Relaxed surfaces of Na2BeO2 (P21/c)

Miller indices refer to the conventional cell with roughly a = 7.8 Å, b = 5.3 Å, c = 12.8 Å, beta = 118.3°. A slab's termination, or an adsorbate's site, needn't be the most stable one. Unless it was free, the lattice is the bulk crystal's, which may come from another functional.

A (100) slab (16 Be, 32 Na and 32 O atoms), relaxed in r2SCAN:
80
Lattice="5.279 0 0 0 12.7856 0 0 0 27.4983" pbc="T T F"
Na 3.408 0.665 7.483
Na 4.511 7.057 7.483
O 4.347 2.501 7.922
O 3.571 8.894 7.922
Na 1.838 5.48 8.031
Na 0.802 11.873 8.031
Be 4.72 3.823 8.479
O 3.908 5.189 8.543
Be 3.198 10.216 8.479
O 4.01 11.581 8.543
Na 2.33 2.727 8.993
Na 0.309 9.119 8.993
O 1.942 0.508 9.351
O 0.659 4.146 9.448
O 0.697 6.901 9.351
O 1.981 10.539 9.448
Be 5.07 5.564 9.66
Be 2.848 11.957 9.66
Na 5.054 1.403 9.843
Na 2.865 7.796 9.843
Be 2.421 0.853 10.888
Na 2.397 5.015 10.859
Be 0.218 7.246 10.888
Na 0.243 11.408 10.859
O 3.235 2.306 11.171
O 4.576 5.918 11.179
O 4.684 8.699 11.171
O 3.342 12.311 11.179
Na 4.98 3.678 11.495
Na 2.939 10.071 11.495
O 1.178 1.206 11.962
O 1.461 7.599 11.962
Be 2 2.542 12.09
Be 0.64 8.935 12.09
Na 4.386 0.898 12.725
Na 3.533 7.291 12.725
O 1.608 3.818 12.818
O 1.031 10.211 12.818
Na 0.616 5.83 13.174
Na 2.023 12.222 13.174
Na 3.256 4.296 14.324
Na 4.663 10.688 14.324
O 4.248 6.307 14.68
O 3.671 12.7 14.68
Na 0.893 2.834 14.773
Na 1.746 9.227 14.773
Be 3.279 1.19 15.408
Be 4.639 7.583 15.408
O 4.101 2.527 15.537
O 3.818 8.919 15.537
Na 0.299 0.055 16.003
Na 2.34 6.447 16.003
O 2.044 1.426 16.328
O 1.937 4.207 16.32
O 0.595 7.819 16.328
O 0.703 10.6 16.32
Be 2.858 2.879 16.61
Na 5.036 5.11 16.64
Be 5.061 9.272 16.61
Na 2.882 11.503 16.64
Na 0.225 2.329 17.655
Na 2.414 8.722 17.655
Be 2.431 4.561 17.838
Be 0.209 10.954 17.838
O 3.337 3.224 18.147
O 3.298 5.979 18.05
O 4.582 9.617 18.147
O 4.62 12.372 18.05
Na 2.949 1.006 18.505
Na 4.97 7.398 18.505
O 1.269 4.937 18.956
Be 2.081 6.302 19.019
O 1.371 11.329 18.956
Be 0.559 12.695 19.019
Na 4.477 4.645 19.467
Na 3.441 11.038 19.467
O 0.932 1.232 19.577
O 1.708 7.624 19.577
Na 1.871 3.068 20.015
Na 0.768 9.461 20.015

A (100) slab (16 Be, 32 Na and 32 O atoms), relaxed in r2SCAN:
80
Lattice="5.279 0 0 0 12.7856 0 0 0 27.609" pbc="T T F"
Na 4.91 0.071 7.693
Na 3.009 6.463 7.693
Na 2.29 1.889 7.763
Na 0.349 8.282 7.763
O 4.479 2.231 7.878
Be 5.15 3.558 7.934
O 3.439 8.623 7.878
Be 2.768 9.951 7.934
O 4.601 5.026 8.001
O 3.318 11.418 8.001
O 1.286 3.784 8.691
Be 0.677 5.25 8.716
O 1.354 10.177 8.691
Be 1.963 11.643 8.716
O 1.394 0.113 9.327
O 1.245 6.506 9.327
Na 3.309 3.946 9.573
Na 4.61 10.338 9.573
Na 0.375 2.007 9.867
Na 2.265 8.4 9.867
Na 3.185 0.625 10.727
Na 4.734 7.018 10.727
O 4.101 2.609 11.351
Na 1.742 5.537 11.392
O 3.817 9.002 11.351
Na 0.898 11.93 11.392
Be 4.594 3.888 11.99
O 3.88 5.294 11.973
Be 3.324 10.281 11.99
O 4.039 11.687 11.973
Na 2.234 2.693 12.64
Na 0.405 9.086 12.64
O 0.55 4.116 12.915
O 2.09 10.509 12.915
O 1.861 0.478 12.956
O 0.779 6.871 12.956
Be 5.043 5.592 13.139
Be 2.875 11.985 13.139
Na 4.852 1.269 13.228
Na 3.066 7.661 13.228
Na 2.213 5.124 14.381
Na 0.427 11.517 14.381
Be 2.404 0.801 14.47
Be 0.236 7.194 14.47
O 3.189 2.277 14.694
O 4.5 5.915 14.653
O 4.729 8.669 14.694
O 3.418 12.308 14.653
Na 4.874 3.699 14.969
Na 3.045 10.092 14.969
O 1.24 1.099 15.636
Be 1.955 2.505 15.619
O 1.399 7.492 15.636
Be 0.685 8.897 15.619
Na 4.381 0.856 16.217
Na 3.537 7.249 16.217
O 1.462 3.784 16.258
O 1.178 10.177 16.258
Na 0.545 5.768 16.882
Na 2.094 12.161 16.882
Na 3.014 4.385 17.742
Na 4.904 10.778 17.742
Na 0.669 2.447 18.036
Na 1.97 8.84 18.036
O 4.034 6.28 18.282
O 3.885 12.672 18.282
Be 3.316 1.143 18.893
O 3.925 2.609 18.918
Be 4.602 7.536 18.893
O 3.993 9.002 18.918
O 1.961 1.367 19.608
O 0.678 7.76 19.608
Be 2.511 2.834 19.675
O 1.84 4.162 19.73
Be 0.129 9.227 19.675
O 0.8 10.555 19.73
Na 4.93 4.503 19.846
Na 2.989 10.896 19.846
Na 2.27 6.322 19.916
Na 0.369 12.715 19.916

A (001) slab (8 Be, 16 Na and 16 O atoms), relaxed in r2SCAN:
40
Lattice="5.279 0 0 0 7.8406 0 0 0 25.7207" pbc="T T F"
Na 4.815 3.076 7.408
O 1.535 3.954 7.865
Na 2.856 5.706 8.026
O 3.318 1.84 8.462
Be 2.03 2.737 8.605
Na 5.053 0.335 8.95
O 1.862 7.269 9.248
Be 2.454 0.907 9.551
Na 0.843 5.21 9.675
O 1.246 2.031 9.803
O 3.995 5.668 10.12
Na 4.432 2.598 10.397
Be 2.868 6.854 10.451
O 3.448 0.494 10.856
Be 3.301 5.006 11.366
Na 0.371 7.645 11.559
O 2.1 5.956 11.682
Na 2.113 2.246 11.901
O 3.76 3.818 12.203
Na 0.381 5.018 12.741
Na 3.021 7.62 12.979
O 1.12 0.979 13.518
Na 4.753 2.551 13.82
O 4.739 6.682 14.039
Na 3.011 4.993 14.162
Be 0.662 7.632 14.355
O 0.809 4.304 14.865
Na 1.792 2.199 15.324
Be 0.228 5.783 15.27
O 1.356 6.97 15.6
O 3.885 2.766 15.918
Na 3.482 7.428 16.046
Be 5.093 3.891 16.17
O 4.502 5.369 16.473
Na 2.413 4.462 16.771
Be 4.669 2.061 17.115
O 0.678 2.957 17.258
Na 0.217 6.932 17.694
O 4.174 0.843 17.856
Na 2.176 1.721 18.312

A (011) slab (24 Be, 48 Na and 48 O atoms), relaxed in r2SCAN:
120
Lattice="7.8406 0 0 1.7542 12.4216 0 0 0 28.4447" pbc="T T F"
Na 5.161 1.194 7.662
Na 4.554 9.858 7.721
O 5.675 11.805 7.754
Na 1.803 10.917 7.946
Na 2.232 6.253 8.011
Na 7.346 8.42 8.067
O 2.08 1.503 8.238
Na 8.033 2.948 8.159
O 6.734 6.254 8.168
O 2.73 8.457 8.216
Be 2.705 0.071 8.307
Na 5.227 4.598 8.345
O 7.207 0.572 8.485
Be 0.886 0.739 9.099
Be 5.701 6.834 9.345
O 5.365 8.423 9.272
Na 7.224 11.474 9.302
O 3.451 11.733 9.296
O 5.903 2.775 9.434
O 0.965 4.911 9.407
Be 7.554 5.785 9.384
O 4.15 6.236 9.408
Be 3.843 7.857 9.357
Be 1.999 8.9 9.526
O 8.551 9.692 9.592
Na 2.396 3.185 9.66
Be 6.807 1.357 9.836
O 0.454 1.575 10.481
Be 4.981 2.134 10.541
Na 4.507 10.162 10.514
O 6.719 6.314 10.627
O 2.936 8.415 10.675
Na 2.285 6.178 10.823
O 5.663 0.759 10.87
Na 7.007 8.658 10.873
Na 7.526 3.696 10.955
Na 1.872 11.328 11.016
Na 2.542 0.756 11.125
O 3.816 2.739 11.297
Na 4.957 4.865 11.483
Na 4.557 7.646 12.264
O 5.774 9.744 12.419
Na 7.008 11.691 12.488
Na 1.942 8.752 12.634
Na 7.628 1.229 12.721
Na 7.345 6.143 12.772
O 3.822 11.676 12.778
Na 2.507 3.65 12.885
O 6.666 3.882 13.026
O 2.764 5.927 12.983
Be 4.541 10.311 13.088
Na 5.026 2.262 13.192
O 9.021 10.821 13.228
Be 2.686 10.992 13.824
O 5.363 6.168 13.955
Na 7.331 9.332 14.009
O 3.59 9.585 14.086
Be 5.732 4.592 14.248
Be 3.863 5.586 14.197
Be 2.013 6.605 14.191
O 8.612 7.476 14.157
O 0.982 2.703 14.288
Be 7.582 3.573 14.254
O 6.005 0.593 14.359
Na 2.264 0.846 14.436
O 4.232 4.01 14.49
Be 8.663 11.607 14.621
O 2.328 11.779 15.217
Na 4.569 7.916 15.252
O 2.929 6.297 15.419
Be 6.808 12.289 15.357
O 6.83 4.251 15.462
Na 7.088 6.528 15.56
Na 2.25 4.036 15.673
Na 1.966 8.949 15.723
O 7.527 10.924 15.666
Na 7.652 1.426 15.811
O 3.821 0.434 16.025
Na 4.341 10.909 15.957
Na 5.038 2.532 16.181
Na 4.638 5.313 16.962
O 5.779 7.44 17.148
Na 7.053 9.422 17.319
Na 1.636 11.272 17.429
Na 2.069 6.483 17.49
Na 2.587 1.521 17.572
Na 7.309 4 17.622
O 3.932 9.419 17.574
O 6.658 1.763 17.77
O 2.875 3.864 17.818
Na 5.088 0.016 17.931
Be 4.614 8.044 17.904
O 1.301 8.603 17.964
Be 2.788 8.821 18.608
Na 7.199 6.993 18.784
O 1.044 0.487 18.853
Be 7.595 1.278 18.919
O 5.445 3.942 19.037
O 0.789 5.267 19.038
O 3.692 7.403 19.011
Be 5.751 2.321 19.088
Be 3.894 3.344 19.1
Be 2.041 4.394 19.06
O 7.898 10.867 19.149
Na 4.125 11.125 19.143
O 4.23 1.755 19.173
Be 8.709 9.439 19.346
O 2.388 9.606 19.96
Na 4.367 5.581 20.1
Be 6.89 10.107 20.138
O 6.865 1.721 20.228
O 7.514 8.675 20.207
O 2.861 3.924 20.276
Na 1.562 7.23 20.286
Na 2.248 1.758 20.377
Na 7.363 3.925 20.434
Na 1.705 11.683 20.499
Na 5.041 0.32 20.723
O 5.674 10.795 20.691
Na 4.433 8.984 20.783

A (102) slab (24 Be, 48 Na and 48 O atoms), relaxed in r2SCAN:
120
Lattice="5.279 0 0 0 24.5 0 0 0 25.0591" pbc="T T F"
Na 1.9 10.294 7.455
Na 0.74 22.544 7.455
Na 4.58 0.548 7.914
Na 3.338 12.798 7.914
Na 4.994 3.548 8.028
Na 2.924 15.798 8.028
O 1.013 12.202 8.066
O 1.626 24.452 8.066
Na 0.825 6.682 8.342
O 3.927 10.44 8.282
Na 1.814 18.932 8.342
O 3.991 22.69 8.282
O 3.206 2.395 8.408
O 4.713 14.645 8.408
O 1.567 4.685 8.764
Be 4.701 9.197 8.827
O 1.072 16.935 8.764
Be 3.218 21.447 8.827
Be 2.017 3.232 8.928
Be 5.244 11.267 8.904
Be 0.623 15.482 8.928
Be 2.675 23.517 8.904
Be 2.213 1.127 8.974
O 4.296 7.731 8.998
Be 0.427 13.377 8.974
O 3.623 19.981 8.998
O 0.728 9.826 9.444
O 1.912 22.076 9.444
O 1.096 2.181 9.676
O 1.543 14.431 9.676
Na 3.286 5.854 9.802
Na 4.633 18.104 9.802
O 3.167 0.148 9.988
Na 2.478 8.61 10.033
O 4.752 12.398 9.988
Na 0.161 20.86 10.033
Na 2.469 11.428 10.112
Na 0.171 23.678 10.112
Na 4.275 2.084 10.494
Na 3.644 14.334 10.494
Na 0.858 4.79 10.988
Na 1.781 17.04 10.988
Na 5.087 7.85 11.359
Na 2.831 20.1 11.359
O 1.961 6.892 11.478
Na 5.075 10.684 11.455
O 0.678 19.142 11.478
Na 2.843 22.934 11.455
Na 1.88 1.197 11.639
Na 0.759 13.447 11.639
O 4.043 4.978 11.808
O 3.876 17.228 11.808
O 3.332 9.339 12.002
O 4.586 21.589 12.002
O 1.735 11.55 12.404
O 0.904 23.8 12.404
Be 3.18 3.838 12.473
Be 2.83 5.923 12.471
Be 4.738 16.088 12.473
Be 5.088 18.173 12.471
Be 2.449 8.009 12.588
Be 2.099 10.094 12.586
Be 0.191 20.259 12.588
Be 0.541 22.344 12.586
O 3.544 2.382 12.656
O 4.375 14.632 12.656
O 1.947 4.594 13.058
O 0.692 16.844 13.058
O 1.236 8.955 13.251
O 1.403 21.205 13.251
Na 4.52 0.485 13.42
Na 3.399 12.735 13.42
Na 0.204 3.248 13.604
O 3.318 7.04 13.581
Na 2.436 15.498 13.604
O 4.601 19.29 13.581
Na 0.192 6.082 13.7
Na 2.448 18.332 13.7
Na 4.421 9.142 14.071
Na 3.498 21.392 14.071
Na 1.004 11.848 14.565
Na 1.635 24.098 14.565
Na 2.81 2.504 14.948
Na 5.108 14.754 14.948
Na 2.801 5.322 15.026
Na 5.118 17.572 15.026
O 0.527 1.534 15.071
O 2.112 13.784 15.071
Na 1.993 8.078 15.257
Na 0.646 20.328 15.257
O 4.183 11.751 15.383
O 3.736 24.001 15.383
O 4.551 4.106 15.615
O 3.367 16.356 15.615
Be 4.852 0.555 16.085
O 0.983 6.201 16.062
Be 3.262 10.7 16.131
Be 3.066 12.805 16.085
O 1.656 18.451 16.062
Be 4.656 22.95 16.131
Be 0.035 2.665 16.156
Be 0.578 4.735 16.232
Be 2.604 14.915 16.156
Be 2.061 16.985 16.232
O 3.712 9.247 16.295
O 4.207 21.497 16.295
Na 4.453 7.25 16.717
O 2.073 11.537 16.651
Na 3.465 19.5 16.717
O 0.566 23.787 16.651
O 1.352 3.492 16.777
O 1.288 15.742 16.777
O 4.266 1.73 16.994
Na 0.285 10.384 17.032
O 3.653 13.98 16.994
Na 2.355 22.634 17.032
Na 1.941 1.134 17.145
Na 0.699 13.384 17.145
Na 3.379 3.638 17.604
Na 4.539 15.888 17.604

A (101) slab (24 Be, 48 Na and 48 O atoms), relaxed in r2SCAN:
120
Lattice="5.279 0 0 0 17.8994 0 0 0 30.9586" pbc="T T F"
Na 0.784 16.267 7.551
O 3.962 16.308 8.317
Na 4.549 0.68 8.402
O 1.608 0.167 8.598
O 3.593 13.525 8.592
Be 3.204 14.971 8.655
Na 4.496 11.648 8.9
Na 5.145 3.563 9.084
Be 2.689 16.97 9.185
O 3.3 2.45 9.297
Na 0.266 14.095 9.541
O 1.956 15.504 9.491
Be 2.278 1.119 9.69
Be 2.144 3.194 9.986
O 1.659 4.636 10.023
Na 0.858 6.607 10.035
Na 1.869 10.425 9.996
Na 0.201 16.838 10.367
O 3.251 17.869 10.451
O 1.256 2.065 10.647
O 3.925 10.221 10.561
O 0.677 12.147 10.69
Na 2.774 13.329 10.748
O 4.365 7.496 10.943
Be 4.737 8.955 11.008
Na 4.38 1.755 11.296
Na 3.347 5.52 11.293
Be 5.072 11.01 11.463
Na 2.947 15.927 11.551
O 0.698 9.582 11.752
O 4.666 14.467 11.754
Be 0.199 13.024 12.001
Na 2.462 8.214 12.059
Na 0.945 4.184 12.241
Na 1.995 0.627 12.298
Be 0.638 15.03 12.5
O 1.025 16.48 12.712
Na 2.361 11.093 12.807
O 4.598 11.864 12.767
O 1.461 13.726 12.859
O 4.121 4.297 13.092
O 1.995 6.209 13.119
Na 5.048 7.073 13.246
O 3.687 1.581 13.506
Be 3.296 3.042 13.576
Na 3.533 13.762 13.695
Be 2.894 5.083 13.922
Na 5.03 9.905 13.881
Na 4.667 17.505 13.9
O 3.282 8.557 14.141
O 2.056 3.664 14.289
Be 2.446 7.102 14.417
Na 0.341 2.237 14.582
Na 0.608 12.579 14.667
Be 2.039 9.133 14.887
Na 1.779 16.369 14.867
O 1.634 10.589 15.069
Na 0.313 5.043 15.163
O 3.372 5.994 15.19
O 1.198 7.853 15.245
O 3.838 16.348 15.714
O 0.733 0.307 15.768
Na 2.953 1.258 15.795
O 4.274 13.611 15.889
Na 4.419 7.832 16.092
Be 4.678 15.068 16.072
Na 3.248 11.622 16.292
Na 2.981 4.064 16.377
Be 5.085 17.098 16.541
O 4.695 2.637 16.67
O 0.642 15.644 16.817
Be 0.254 1.219 17.037
Na 2.028 6.695 17.059
Na 2.391 14.296 17.078
Na 0.894 10.439 17.264
Be 0.657 3.26 17.383
O 1.047 4.72 17.453
Na 2.409 17.128 17.713
O 4.634 0.092 17.839
O 1.482 2.004 17.866
O 4.101 10.475 18.099
O 3.664 7.721 18.247
O 1.958 12.337 18.192
Na 5 13.108 18.152
Be 3.278 9.171 18.459
Na 3.585 2.117 18.717
Na 4.635 5.674 18.66
Na 5.102 15.987 18.9
Be 2.838 11.177 18.958
O 2.026 9.734 19.204
O 3.337 14.618 19.207
Na 0.307 8.274 19.408
Be 2.432 13.191 19.496
Na 0.707 0.781 19.665
Na 1.741 4.547 19.663
Be 2.097 15.246 19.95
O 1.726 16.705 20.015
Na 0.134 10.872 20.211
O 3.895 4.237 20.311
O 3.317 12.054 20.269
O 1.286 13.98 20.397
O 0.612 6.332 20.507
Na 2.84 7.363 20.592
O 4.299 1.665 20.936
Na 3.498 17.594 20.923
Be 4.783 3.107 20.973
Na 4.509 13.776 20.963
Be 4.918 5.182 21.268
Na 2.905 10.106 21.418
O 4.595 8.697 21.467
O 0.661 3.852 21.661
Be 0.049 7.231 21.774
Na 2.505 2.738 21.875
Na 1.856 12.553 22.058
Be 0.565 9.23 22.303
O 4.248 6.134 22.361
O 0.954 10.676 22.367
Na 1.91 5.621 22.557
O 1.323 7.893 22.641
Na 3.423 7.934 23.407
